Relaxed structures from a DFT study of the reaction Y-O + H2O → Y-OH + H-O of one molecule with one Y-O bond in amorphous Y2O3

They can include metastable forms, forms that only their symmetry keeps from distorting, and reference structures, such as a clean host or a free molecule. Many lattices were held, and may come from another functional. Learned potentials proposed many of the starting structures, and made any amorphous part.

A cell of the film after the reaction (2 H, 64 O and 42 Y atoms), relaxed in r2SCAN+rVV10:
108
Lattice="11.4549 0.092 0.0889 0.0923 11.5717 -0.1249 0.0897 -0.1228 11.455" pbc="T T T"
Y 5.271 9.008 0.096
O 0.708 0.842 0.287
O 4.117 1.661 0.28
O 7.096 5.251 0.449
Y 3.006 5.996 0.39
O 6.648 10.895 0.426
Y 11.184 8.19 0.516
O 9.606 6.473 0.611
O 9.264 0.503 0.739
O 6.95 2.208 1.021
O 10.179 3.518 0.958
O 7.284 8.291 1.027
O 3.954 10.571 1.132
O 0.993 6.463 1.358
Y 5.46 3.804 1.48
Y 8.478 10.123 1.509
O 4.192 7.706 1.566
Y 5.261 0.615 1.906
Y 8.826 2.166 2.192
O 3.672 4.939 2.198
H 1.326 7.017 2.238
Y 10.945 5.16 2.348
Y 7.781 6.556 2.276
O 10.595 9.533 2.332
Y 0.23 0.036 2.368
Y 3.321 9.438 2.854
O 0.901 2.201 3.02
O 4.406 2.313 3.1
O 6.464 4.896 3.167
O 1.681 7.813 3.243
O 9.747 6.668 3.436
H 0.933 8.42 3.385
Y 4.722 6.463 3.5
O 9.91 0.785 3.639
Y 2.603 3.628 3.632
O 1.719 10.683 3.572
O 7.211 1.752 3.733
O 7.989 9.98 3.724
O 4.966 10.916 3.657
O 9.499 3.772 3.809
O 6.647 7.461 4.003
O 0.721 5.054 4.11
Y 9.815 8.794 4.411
O 3.97 8.31 4.643
Y 11.059 2.361 4.79
Y 7.352 3.723 4.765
O 3.532 5.34 4.886
Y 5.963 9.314 4.885
Y 8.142 0.265 4.989
Y 4.593 1.252 5.046
Y 10.307 5.53 5.451
Y 1.906 6.781 5.45
O 0.31 8.645 5.511
O 2.901 2.727 5.625
Y 1.733 10.328 5.766
O 0.385 0.583 6.037
O 5.758 2.922 6.01
O 9.27 7.412 6.029
O 6.389 11.53 6.187
O 9.215 10.303 6.312
O 8.427 4.762 6.446
O 3.208 0.237 6.475
O 11.24 3.524 6.593
O 8.766 1.776 6.658
Y 4.05 4.351 6.843
O 0.191 6.255 6.935
O 6.076 8.745 7.087
Y 1.731 1.88 7.337
O 2.88 6.253 7.334
Y 7.59 6.775 7.251
O 2.938 9.213 7.404
Y 10.289 0.273 7.59
O 5.639 5.809 7.63
Y 10.641 8.268 7.621
Y 6.701 1.961 7.756
Y 7.589 10.2 7.86
Y 9.627 3.584 8.001
Y 4.304 10.96 8.042
Y 4.427 7.566 8.225
O 2.442 3.669 8.304
O 0.184 10.104 8.306
O 8.582 8.38 8.504
O 5.22 3.268 8.658
Y 1.252 5.527 8.824
O 6.151 0.201 9.027
O 11.219 1.616 9.062
O 2.849 0.872 9.186
O 8.31 5.698 9.18
O 8.987 11.398 9.16
Y 1.84 8.848 9.347
O 7.954 2.871 9.508
O 10.844 4.363 9.643
O 11.585 7.539 9.638
Y 6.212 5.009 9.684
O 2.894 6.961 9.914
O 6.057 7.434 9.938
O 3.951 9.735 9.879
Y 3.626 2.883 10.065
Y 8.3 7.566 10.512
Y 10.822 11.077 10.472
Y 7.51 0.826 10.73
Y 0.346 2.687 10.807
O 1.914 4.126 10.963
Y 9.041 4.501 10.972
O 4.665 4.525 11.082
O 9.639 9.26 11.145
Y 2.896 11.443 11.083
O 1.144 9.703 11.235

A cell of the film after the gas was taken out (63 O and 42 Y atoms), relaxed in r2SCAN+rVV10:
105
Lattice="11.4549 0.092 0.0889 0.0923 11.5717 -0.1249 0.0897 -0.1228 11.455" pbc="T T T"
Y 5.284 9.007 0.092
O 0.724 0.852 0.281
O 4.123 1.679 0.284
O 6.652 10.906 0.42
O 7.098 5.241 0.472
Y 2.922 6.036 0.452
O 9.604 6.506 0.612
Y 11.218 8.215 0.557
O 9.279 0.537 0.725
O 6.945 2.212 1.018
O 10.208 3.569 0.989
O 7.283 8.299 1.031
O 3.973 10.595 1.101
O 1.012 6.619 1.393
Y 5.45 3.815 1.476
Y 8.478 10.137 1.512
O 4.155 7.725 1.577
Y 5.271 0.633 1.895
Y 8.829 2.202 2.192
O 3.648 4.917 2.216
Y 0.208 0.026 2.338
Y 11.053 5.31 2.299
Y 7.768 6.561 2.284
O 10.56 9.581 2.31
Y 3.298 9.471 2.781
O 0.934 2.152 3.071
O 4.404 2.298 3.113
O 6.459 4.891 3.182
O 9.735 6.686 3.428
Y 4.669 6.435 3.499
O 1.656 10.58 3.52
O 9.891 0.774 3.607
O 4.899 10.857 3.642
O 7.194 1.723 3.729
Y 2.606 3.603 3.668
O 7.969 9.938 3.746
O 9.494 3.754 3.855
O 6.539 7.476 3.978
O 0.767 5.136 4.124
Y 9.904 8.79 4.381
O 3.646 8.227 4.559
Y 11.039 2.318 4.793
Y 7.359 3.707 4.771
O 3.56 5.297 4.932
Y 5.945 9.317 4.866
Y 8.159 0.242 4.978
Y 4.618 1.239 5.051
Y 10.311 5.514 5.43
Y 1.931 6.724 5.548
O 0.387 8.533 5.475
O 2.946 2.695 5.654
Y 1.77 10.257 5.727
O 0.414 0.531 6.017
O 5.777 2.896 6.034
O 9.278 7.404 6.008
O 6.402 11.485 6.148
O 9.266 10.286 6.292
O 3.229 0.18 6.443
O 8.435 4.746 6.46
O 8.784 1.753 6.648
O 11.269 3.48 6.582
Y 4.076 4.319 6.881
O 0.173 6.197 6.976
O 6.061 8.738 7.06
Y 1.749 1.846 7.332
Y 7.609 6.753 7.26
O 2.889 6.215 7.388
O 2.956 9.17 7.403
Y 10.318 0.254 7.578
Y 10.654 8.239 7.614
O 5.651 5.805 7.654
Y 6.731 1.964 7.775
Y 7.611 10.189 7.83
Y 9.662 3.566 8
Y 4.325 10.936 8.029
O 2.439 3.644 8.317
Y 4.44 7.555 8.267
O 0.197 10.082 8.291
O 8.595 8.374 8.487
O 5.244 3.265 8.693
Y 1.25 5.513 8.875
O 6.173 0.187 9.002
O 11.231 1.604 9.062
O 8.995 11.393 9.138
O 2.888 0.865 9.166
O 8.313 5.711 9.201
Y 1.844 8.842 9.353
O 7.988 2.864 9.513
O 10.844 4.356 9.649
O 11.587 7.543 9.633
Y 6.214 5.024 9.721
O 2.899 6.968 9.941
O 6.077 7.451 9.944
O 3.969 9.727 9.87
Y 3.621 2.907 10.082
Y 8.333 7.593 10.517
Y 10.824 11.078 10.459
Y 7.529 0.826 10.726
Y 0.333 2.688 10.827
O 1.888 4.137 10.98
Y 9.059 4.524 10.987
O 4.643 4.557 11.099
O 9.634 9.292 11.141
Y 2.906 11.456 11.057
O 1.164 9.73 11.236

A cell of the film after the reaction (2 H, 64 O and 42 Y atoms), relaxed in r2SCAN+rVV10:
108
Lattice="11.4605 0.2655 0.0945 0.2655 11.884 0.126 0.0944 0.126 11.3829" pbc="T T T"
O 10.11 8.023 0.404
O 10.282 11.269 0.403
O 7.156 8.732 0.531
O 10.515 5.006 0.635
Y 3.438 6.9 0.617
O 1.398 1.894 0.674
O 9.911 2.405 0.656
O 7.25 3.042 0.757
O 1.348 7.507 0.802
O 7.674 5.736 1.031
Y 2.806 0.274 1.124
Y 6.085 1.263 1.261
Y 3.035 3.531 1.319
O 4.654 5.075 1.282
Y 11.64 9.733 1.377
O 7.089 11.068 1.789
Y 0.379 5.844 1.886
O 1.357 11.089 1.947
Y 10.984 1.071 2.003
Y 8.957 3.974 1.952
Y 8.525 7.666 1.987
Y 5.431 9.336 2.053
O 4.09 1.788 2.162
O 1.406 4.117 2.629
O 4.081 7.597 2.606
Y 5.974 5.62 2.907
O 4.065 10.962 2.883
O 9.932 6.207 3.117
O 6.657 7.633 3.245
O 6.658 1.332 3.383
O 0.745 8.89 3.39
O 10.183 11.485 3.532
H 1.04 7.946 3.645
O 8.775 9.089 3.627
O 10.015 2.741 3.72
O 0.895 0.946 3.758
O 7.691 4.506 3.819
Y 7.968 11.268 3.812
O 1.413 6.557 3.934
Y 2.122 10.731 4.101
Y 4.496 1.17 4.281
Y 0.888 3.071 4.41
O 4.63 5.288 4.478
H 0.847 6.104 4.583
Y 3.498 7.155 4.662
Y 10.488 9.437 4.876
Y 7.589 2.585 4.966
O 6.325 10.389 5.046
Y 9.369 5.401 5.086
Y 10.494 0.877 5.167
O 2.852 2.569 5.193
Y 7.194 8.318 5.248
O 8.37 0.635 5.686
O 5.629 2.479 5.69
O 2.828 9.102 5.666
O 0.371 10.679 5.7
O 3.505 11.762 5.665
O 11.351 4.927 5.939
O 5.227 7.911 6.112
Y 4.195 4.017 6.162
O 8.754 9.674 6.349
O 0.264 1.847 6.396
O 8.748 3.769 6.543
O 8.317 6.734 6.491
O 11.24 8.085 6.462
Y 4.748 10.176 6.55
O 2.844 5.873 6.585
Y 2.259 1.196 6.99
Y 1.27 9.414 7.207
Y 0.815 6.057 7.319
Y 7.918 11.349 7.619
Y 10.697 3.507 7.787
O 5.193 5.068 7.851
Y 4.184 7.075 7.894
Y 9.401 8.327 7.934
O 5.79 11.78 7.886
Y 7.4 4.868 7.954
O 3.531 2.589 8.094
O 2.067 11.214 8.325
O 2.029 7.665 8.553
O 4.712 9.12 8.596
O 1.018 4.242 8.679
O 11.008 9.693 8.815
O 10.669 6.864 9.044
O 7.854 9.515 9.154
O 9.229 12.1 9.196
Y 5.21 1.539 9.273
O 6.817 3.182 9.261
O 11.028 2.039 9.43
O 9.319 4.265 9.445
Y 3.226 4.394 9.38
O 7.368 6.405 9.565
Y 11.386 11.709 9.745
Y 3.413 10.274 9.931
O 4.551 6.402 10.093
Y 0.52 7.937 10.131
Y 6.238 8.267 10.098
Y 8.622 2.204 10.259
Y 9.305 6.148 10.611
O 6.902 0.735 10.665
O 4.429 3.208 10.768
Y 0.264 3.329 10.797
O 1.372 9.978 10.75
O 4.253 12.051 10.788
Y 6.162 4.697 10.983
Y 8.312 10.756 11.129
O 2.075 4.961 11.254
O 4.489 8.999 11.478

A cell of the film with the gas or its products, at a minimum along the reaction's path (2 H, 64 O and 42 Y atoms), relaxed in r2SCAN+rVV10:
108
Lattice="11.4473 -0.6291 -0.2426 -0.6372 11.466 -0.0217 -0.2428 -0.0227 11.6724" pbc="T T T"
O 9.436 6.099 -0.13
O 1.001 1.964 -0.004
O 8.764 3.261 0.014
Y 2.135 6.68 0.068
O 3.556 0.298 0.193
O 6.813 1.058 0.216
O 9.547 -0.027 0.434
O 2.648 3.957 0.408
Y 4.679 4.649 0.552
O 5.18 9.754 0.606
Y 1.185 10.265 0.841
O 7.972 8.937 0.871
O 4.067 6.897 1.087
Y 0.574 4.26 1.302
Y 8.405 4.944 1.341
Y 6.158 7.783 1.328
O 10.746 8.498 1.319
Y 8.652 1.679 1.51
Y 5.308 0.173 1.646
Y 2.699 1.957 1.563
O 6.386 5.493 1.799
O 4.767 2.82 1.959
O 1.319 6.164 2.026
Y 9.334 10.041 2.189
O 10.36 3.048 2.29
O 0.757 0.177 2.48
O 1.858 8.91 2.581
O 3.486 0.323 3.047
O 1.629 3.201 3.002
Y -0.073 7.57 2.999
O 7.799 3.146 3.097
O 9.314 6 3.055
Y 3.415 7.4 3.209
O 9.386 0.545 3.326
O 5.564 8.047 3.39
O 6.274 0.069 3.639
Y 5.776 4.07 3.61
Y 0.025 1.909 3.775
O 8.249 9.208 4.001
O 3.92 5.401 4.136
Y 1.179 10.48 4.098
Y 9.845 4.117 4.223
Y 7.762 1.377 4.697
O 0.422 6.082 4.739
Y 8.133 7.087 4.719
O -0.284 8.948 4.707
Y 6.107 9.617 4.815
Y 2.016 4.41 4.904
Y 4.418 0.824 4.959
O 6.667 5.48 5.052
O 0.419 0.452 5.322
O 3.615 8.208 5.293
O 5.831 2.557 5.417
O 0.026 3.432 5.406
Y 9.577 10.086 5.744
O 8.813 2.842 5.828
O 2.918 2.335 5.852
O 9.311 5.463 5.915
O 2.247 10.977 5.872
Y 4.861 6.49 6.029
O 8.274 -0.319 6.135
O 6.603 8.008 6.333
O 4.881 10.821 6.302
Y -0.308 7.343 6.415
O 9.368 8.04 6.391
O 2.985 5.078 6.809
Y 7.586 4.429 6.863
Y 10.583 2.987 7.144
Y 3.273 9.438 7.056
Y 1.598 0.871 7.245
Y 4.275 3.161 7.34
O 5.539 4.885 7.512
O 1.373 8.173 7.609
Y 6.939 -0.025 7.911
O -0.738 10.961 7.953
O 0.085 5.468 8.093
Y 8.111 7.998 8.092
O 4.145 7.6 8.242
Y 2.219 6.288 8.356
O 5.7 1.731 8.52
O 0.176 2.141 8.524
O 8.765 3.457 8.573
O 7.75 5.976 8.645
O 2.17 10.858 8.626
O 2.934 2.325 8.914
O 10.168 7.387 9.141
Y 0.395 9.513 9.131
H 9.627 2.772 9.433
Y 5.609 5.954 9.406
O 5 10.449 9.434
O 8.245 0.658 9.521
Y 9.872 5.276 9.6
O 8.211 9.526 9.635
Y 4.07 0.662 9.817
Y 10.444 0.136 9.974
Y 7.149 2.521 10.109
Y 1.309 3.308 10.134
O 10.294 2.518 10.213
O 3.338 5.834 10.199
Y 4.087 8.704 10.407
O 5.779 4.159 10.62
O 5.928 7.651 10.704
O 0.362 5.33 10.923
O 1.827 8.682 10.891
O -0.5 10.452 10.899
H 9.654 2.801 10.993
Y 6.823 10.482 11.077
Y 9.339 8.215 11.154

A cell of the film with the gas or its products, at a minimum along the reaction's path (2 H, 64 O and 42 Y atoms), relaxed in r2SCAN+rVV10:
108
Lattice="11.4473 -0.6291 -0.2426 -0.6372 11.466 -0.0217 -0.2428 -0.0227 11.6724" pbc="T T T"
O 9.005 3.224 -0.05
O 3.186 10.64 -0.059
O 9.566 6.108 -0.027
Y 2.123 6.431 -0.032
O 6.782 1.1 0.141
O 9.43 -0.091 0.475
O 2.49 4.146 0.622
Y 4.667 4.649 0.597
O 5.454 9.732 0.829
O 4.056 6.974 0.933
O 8.073 8.819 0.865
Y 1.218 10.488 0.987
Y 0.296 4.361 1.262
Y 8.328 4.897 1.274
Y 6.25 7.725 1.317
O 10.792 8.662 1.344
Y 8.657 1.683 1.483
Y 5.276 0.104 1.569
Y 2.704 2.195 1.795
O 1.083 6.299 1.841
O 6.314 5.481 1.866
O 4.716 2.917 2.053
Y 9.274 10.067 2.233
O 10.232 3.082 2.392
O 0.72 0.36 2.5
O 1.831 8.979 2.668
O 3.417 0.315 2.863
Y -0.192 7.624 2.95
O 1.432 3.375 3.029
O 9.17 6.026 3.02
O 7.692 3.145 3.076
Y 3.464 7.515 3.169
O 9.326 0.573 3.342
O 5.645 7.999 3.373
O 6.18 0.085 3.612
Y 5.745 4.144 3.668
Y -0.071 2.007 3.86
O 8.153 9.271 4.033
O 3.832 5.52 4.115
Y 1.046 10.516 4.139
Y 9.75 4.186 4.261
Y 7.696 1.415 4.694
O 0.309 6.162 4.678
Y 8.018 7.14 4.727
O -0.47 9.051 4.659
Y 5.993 9.629 4.831
Y 4.353 0.85 4.872
Y 1.925 4.531 4.918
O 6.578 5.511 5.136
O 3.768 8.375 5.23
O 0.331 0.498 5.366
O 5.764 2.553 5.431
O -0.025 3.523 5.48
O 2.875 2.392 5.697
Y 9.47 10.126 5.753
O 2.203 11.018 5.835
O 8.767 2.87 5.871
O 9.186 5.547 5.903
Y 4.785 6.533 6.092
O 8.183 -0.275 6.158
O 4.806 10.946 6.32
Y -0.405 7.386 6.393
O 6.543 8.06 6.381
O 9.289 8.109 6.451
O 2.934 5.141 6.804
Y 7.556 4.474 6.936
Y 3.253 9.47 7.064
Y 1.593 0.915 7.239
Y 10.584 3.072 7.235
Y 4.237 3.207 7.25
O 1.349 8.239 7.4
O 5.509 4.906 7.587
Y 6.808 0.083 7.901
O -0.018 5.656 7.978
O -0.76 11.037 8.021
O 4.091 7.556 8.219
Y 8.039 8.039 8.153
Y 2.146 6.386 8.415
O 5.708 1.857 8.632
O 8.803 3.461 8.633
O 2.154 10.836 8.586
O 0.155 2.241 8.687
O 2.902 2.234 8.651
O 7.703 6.005 8.697
H 8.814 1.859 8.851
Y 0.447 9.433 9.079
O 8.521 0.957 9.212
O 10.121 7.426 9.16
Y 5.523 6.034 9.447
O 5.071 10.507 9.479
Y 9.828 5.276 9.624
O 8.302 9.675 9.631
Y 10.541 -0.037 9.714
Y 3.958 0.667 9.887
O 3.307 5.295 10.087
Y 7.142 2.675 10.205
Y 1.637 3.23 10.219
O 1.886 8.057 10.247
O 5.925 7.815 10.642
Y 3.97 8.899 10.625
O 0.287 5.124 10.741
O 6.081 4.409 10.893
O -0.327 10.461 10.884
H 10.39 2.194 11.108
Y 6.839 10.367 11.133
Y 9.465 8.237 11.186
O 2.591 1.589 11.371
O -0.177 2.403 11.499

A cell of the film after the reaction (2 H, 64 O and 42 Y atoms), relaxed in r2SCAN+rVV10:
108
Lattice="11.4473 -0.6291 -0.2426 -0.6372 11.466 -0.0217 -0.2428 -0.0227 11.6724" pbc="T T T"
O 9.358 6.171 -0.137
O 9.096 3.282 0.003
Y 2.182 6.369 0.04
O 3.049 10.852 -0.032
O 6.871 1.165 0.144
O 0.704 2.063 0.15
O 9.589 -0.002 0.402
Y 4.677 4.104 0.452
H 0.049 1.471 0.588
O 2.469 4.199 0.703
O 5.415 9.862 0.822
O 3.896 7.416 0.944
O 7.989 8.913 0.852
Y 0.193 4.258 1.148
Y 1.166 10.314 1.067
Y 8.171 4.949 1.172
Y 6.149 7.757 1.277
O 10.697 8.604 1.34
Y 8.682 1.72 1.507
Y 5.234 0.264 1.563
Y 2.582 2.071 1.742
O 0.805 6.24 1.669
O 6.088 5.416 1.757
Y 9.249 10.06 2.244
O 4.653 2.708 2.26
O 10.289 2.98 2.44
O 0.679 0.295 2.497
O 1.724 8.877 2.735
O 3.339 0.226 2.87
Y -0.259 7.579 2.95
O 7.677 3.184 3.042
O 1.469 3.291 3.037
O 9.071 6.007 2.961
Y 3.488 7.562 3.214
O 9.305 0.558 3.344
O 5.692 7.97 3.388
O 6.149 0.115 3.607
Y 5.674 4.187 3.642
Y -0.07 1.99 3.904
O 8.133 9.283 4.032
O 3.79 5.566 4.142
Y 9.712 4.181 4.218
Y 1.028 10.479 4.192
Y 7.665 1.438 4.692
O 0.28 6.152 4.653
Y 7.968 7.148 4.696
O -0.54 9.052 4.654
Y 4.324 0.886 4.836
Y 5.97 9.656 4.825
Y 1.913 4.513 4.905
O 6.534 5.519 5.135
O 3.792 8.443 5.229
O 0.331 0.468 5.393
O 5.75 2.583 5.437
O -0.03 3.519 5.493
O 2.856 2.392 5.702
Y 9.448 10.111 5.741
O 9.156 5.559 5.848
O 8.772 2.874 5.869
O 2.204 11.022 5.857
O 8.17 -0.27 6.132
Y 4.762 6.547 6.123
O 4.797 10.988 6.332
Y -0.434 7.388 6.384
O 6.516 8.089 6.381
O 9.259 8.107 6.449
O 2.899 5.12 6.818
Y 7.54 4.487 6.912
Y 3.263 9.488 7.097
Y 10.609 3.086 7.25
Y 4.246 3.213 7.228
Y 1.608 0.892 7.253
O 1.338 8.249 7.394
O 5.493 4.919 7.596
Y 6.838 0.064 7.89
O -0.043 5.694 7.946
O -0.766 11.04 8.037
Y 8.001 8.052 8.133
O 4.064 7.526 8.187
Y 2.124 6.397 8.424
O 5.782 1.875 8.618
O 2.911 2.196 8.615
O 8.823 3.499 8.614
O 2.165 10.825 8.624
O 7.683 6.023 8.666
H 8.861 1.865 8.769
O 0.178 2.273 8.786
O 8.572 0.971 9.135
Y 0.453 9.424 9.104
O 10.102 7.456 9.152
Y 5.511 6.028 9.482
O 5.083 10.54 9.513
Y 9.825 5.307 9.612
O 8.243 9.714 9.607
Y 10.542 -0.056 9.677
Y 4.09 0.723 9.832
O 3.316 5.2 10.089
Y 7.276 2.688 10.171
Y 1.77 3.267 10.21
O 1.854 8.015 10.277
O 0.303 5.01 10.662
O 5.812 7.83 10.658
Y 3.879 8.975 10.751
O 6.218 4.406 10.883
O -0.343 10.448 10.908
Y 6.826 10.456 11.149
Y 9.383 8.271 11.157
O 3.498 2.169 11.353

A cell of the film with the gas or its products, at a minimum along the reaction's path (2 H, 64 O and 42 Y atoms), relaxed in r2SCAN+rVV10:
108
Lattice="11.4473 -0.6291 -0.2426 -0.6372 11.466 -0.0217 -0.2428 -0.0227 11.6724" pbc="T T T"
O 9.586 6.116 -0.086
O 9.318 3.212 -0.034
O 3.518 0.431 0.146
Y 2.119 6.635 0.121
O 6.9 1.112 0.254
O 9.567 -0.073 0.424
O 2.714 4.061 0.398
O 5.127 9.787 0.525
Y 4.909 4.643 0.764
Y 1.247 10.214 0.833
O 7.962 8.93 0.876
Y 0.235 4.13 1.044
Y 8.348 4.919 1.185
O 4.053 6.767 1.204
Y 6.127 7.828 1.298
O 10.769 8.572 1.339
Y 8.752 1.676 1.492
Y 5.331 0.21 1.613
Y 2.631 1.946 1.636
O 0.956 6.026 1.809
O 6.421 5.576 2.029
O 4.716 2.856 2.07
Y 9.315 10.036 2.21
O 0.821 0.276 2.432
O 10.361 2.966 2.408
O 1.845 8.817 2.582
O 1.568 3.259 2.922
Y -0.151 7.509 2.928
O 3.477 0.283 2.974
O 9.244 5.967 3.011
O 7.757 3.115 3.062
O 9.385 0.524 3.323
Y 3.482 7.445 3.281
O 5.539 8.204 3.306
O 6.234 0.095 3.635
Y 0.028 1.94 3.804
Y 5.797 4.102 3.75
O 8.2 9.225 4.024
Y 1.114 10.449 4.056
Y 9.807 4.13 4.199
O 3.912 5.445 4.227
Y 7.758 1.374 4.659
O 0.425 6.11 4.693
Y 8.111 7.094 4.706
O -0.376 8.951 4.654
Y 4.378 0.846 4.904
Y 1.979 4.427 4.879
Y 6.041 9.636 4.858
O 6.631 5.518 5.153
O 0.365 0.4 5.292
O 3.757 8.308 5.286
O 0.007 3.44 5.439
O 5.808 2.553 5.496
O 2.892 2.358 5.739
Y 9.512 10.075 5.747
O 8.75 2.861 5.834
O 2.202 10.977 5.816
O 9.275 5.481 5.888
O 8.236 -0.284 6.153
Y 4.845 6.531 6.169
O 6.594 8.039 6.336
O 4.834 10.946 6.333
Y -0.339 7.347 6.384
O 9.336 8.049 6.433
Y 7.574 4.464 6.919
O 2.928 5.028 6.879
Y 3.273 9.479 7.047
Y 1.571 0.813 7.184
Y 10.501 3.033 7.166
Y 4.227 3.171 7.305
O 5.523 4.873 7.611
O 1.355 8.184 7.564
Y 6.905 0.154 7.895
O 0.032 5.549 7.968
O -0.744 11.004 7.984
O 4.127 7.646 8.116
Y 8.046 8.015 8.127
Y 2.154 6.325 8.375
O 2.827 2.022 8.64
O 8.831 3.529 8.605
O 2.19 10.737 8.631
O 5.725 1.915 8.742
O 0.02 2.203 8.654
O 7.719 5.996 8.679
Y 0.38 9.494 9.129
O 10.153 7.408 9.162
O 5.048 10.47 9.354
O 8.309 0.684 9.508
Y 9.882 5.284 9.591
Y 5.619 5.801 9.576
O 8.264 9.551 9.669
Y 4.085 0.587 9.778
Y 10.439 0.083 9.946
H 4.672 3.118 9.89
Y 1.42 3.222 9.915
O 4.077 3.865 10.103
Y 7.496 2.611 10.164
O 3.369 6.32 10.211
Y 4.054 8.61 10.283
O 0.469 5.174 10.64
O 5.941 7.659 10.659
O -0.449 10.484 10.906
O 1.796 8.682 10.951
Y 6.816 10.486 11.052
H 3.017 3.925 11.239
O 6.504 4.448 11.162
Y 9.371 8.236 11.175
O 0.553 2.179 11.537

A cell of the film after the reaction (2 H, 64 O and 42 Y atoms), relaxed in r2SCAN+rVV10:
108
Lattice="11.4473 -0.6291 -0.2426 -0.6372 11.466 -0.0217 -0.2428 -0.0227 11.6724" pbc="T T T"
O 9.203 3.247 -0.015
Y 2.043 6.479 0.075
O 3.513 0.099 0.248
O 6.864 1.12 0.239
H 4.527 2.376 0.26
O 9.614 -0.016 0.439
Y 4.71 4.63 0.525
O 5.171 9.799 0.587
O 2.472 4.255 0.839
O 7.961 8.953 0.832
Y 1.252 10.068 0.798
Y 0.008 4.103 0.868
Y 8.23 4.971 1.111
O 3.981 6.831 1.056
Y 6.115 7.83 1.207
O 10.73 8.545 1.292
Y 8.685 1.687 1.51
Y 2.542 1.786 1.573
O 0.616 6.067 1.584
Y 5.316 0.186 1.674
H 2.288 4.168 1.825
O 6.266 5.502 1.885
O 4.69 2.731 1.958
Y 9.323 10.037 2.182
O 0.867 0.241 2.403
O 10.367 2.924 2.399
O 1.823 8.76 2.606
O 9.164 5.958 2.938
Y -0.202 7.525 2.914
O 1.658 3.218 2.984
O 3.494 0.248 3.076
O 7.734 3.118 3.056
Y 3.537 7.464 3.224
O 9.379 0.518 3.324
O 5.613 8.138 3.29
Y 5.735 4.071 3.606
O 6.251 0.083 3.678
Y 0.034 1.946 3.756
O 8.206 9.226 3.991
O 3.85 5.455 4.149
Y 1.169 10.456 4.09
Y 9.812 4.133 4.174
O 0.357 6.075 4.635
Y 8.033 7.085 4.636
O -0.388 9.003 4.626
Y 7.774 1.388 4.684
Y 1.966 4.418 4.911
Y 6.061 9.631 4.853
Y 4.408 0.815 4.967
O 6.552 5.488 5.067
O 0.403 0.417 5.223
O 3.757 8.303 5.265
O 5.818 2.558 5.44
O 0.046 3.358 5.503
O 2.928 2.392 5.717
Y 9.56 10.074 5.668
O 8.801 2.872 5.841
O 9.208 5.531 5.788
O 2.181 11.017 5.958
O 8.279 -0.319 6.127
Y 4.803 6.479 6.101
Y -0.369 7.373 6.342
O 6.538 8.004 6.331
O 9.317 8.078 6.373
O 4.874 10.896 6.376
O 2.931 5.068 6.85
Y 7.572 4.482 6.852
Y 1.5 1.077 7.077
Y 3.272 9.452 7.066
Y 4.335 3.141 7.248
Y 10.544 3.058 7.249
O 1.349 8.188 7.499
O 5.519 4.89 7.572
Y 7.02 0.117 7.92
O -0.03 5.656 7.866
O -0.636 11.102 7.933
Y 8.052 8.09 8.056
O 4.032 7.563 8.322
Y 2.106 6.281 8.384
O 5.845 1.899 8.574
O 2.949 2.034 8.581
O 8.813 3.602 8.582
O 7.708 6.075 8.584
O 0.224 2.336 8.728
O 2.526 10.435 8.974
O 10.163 7.486 9.089
Y 0.44 9.541 9.068
O 8.426 0.787 9.502
Y 9.838 5.374 9.501
Y 5.617 5.985 9.454
O 5.211 10.582 9.469
O 8.25 9.609 9.614
Y 4.21 0.721 9.838
Y 10.555 0.189 9.955
Y 7.416 2.659 10.094
Y 1.801 3.29 10.11
O 3.266 5.337 10.15
Y 3.957 8.938 10.33
O 0.397 5.094 10.531
O 5.789 7.756 10.626
O 1.736 8.467 10.868
O -0.411 10.502 10.863
O 6.313 4.482 10.952
O 3.853 2.601 11.072
Y 9.364 8.29 11.097
Y 6.865 10.546 11.068
O 9.097 6.154 11.421
O 0.627 2.183 11.582
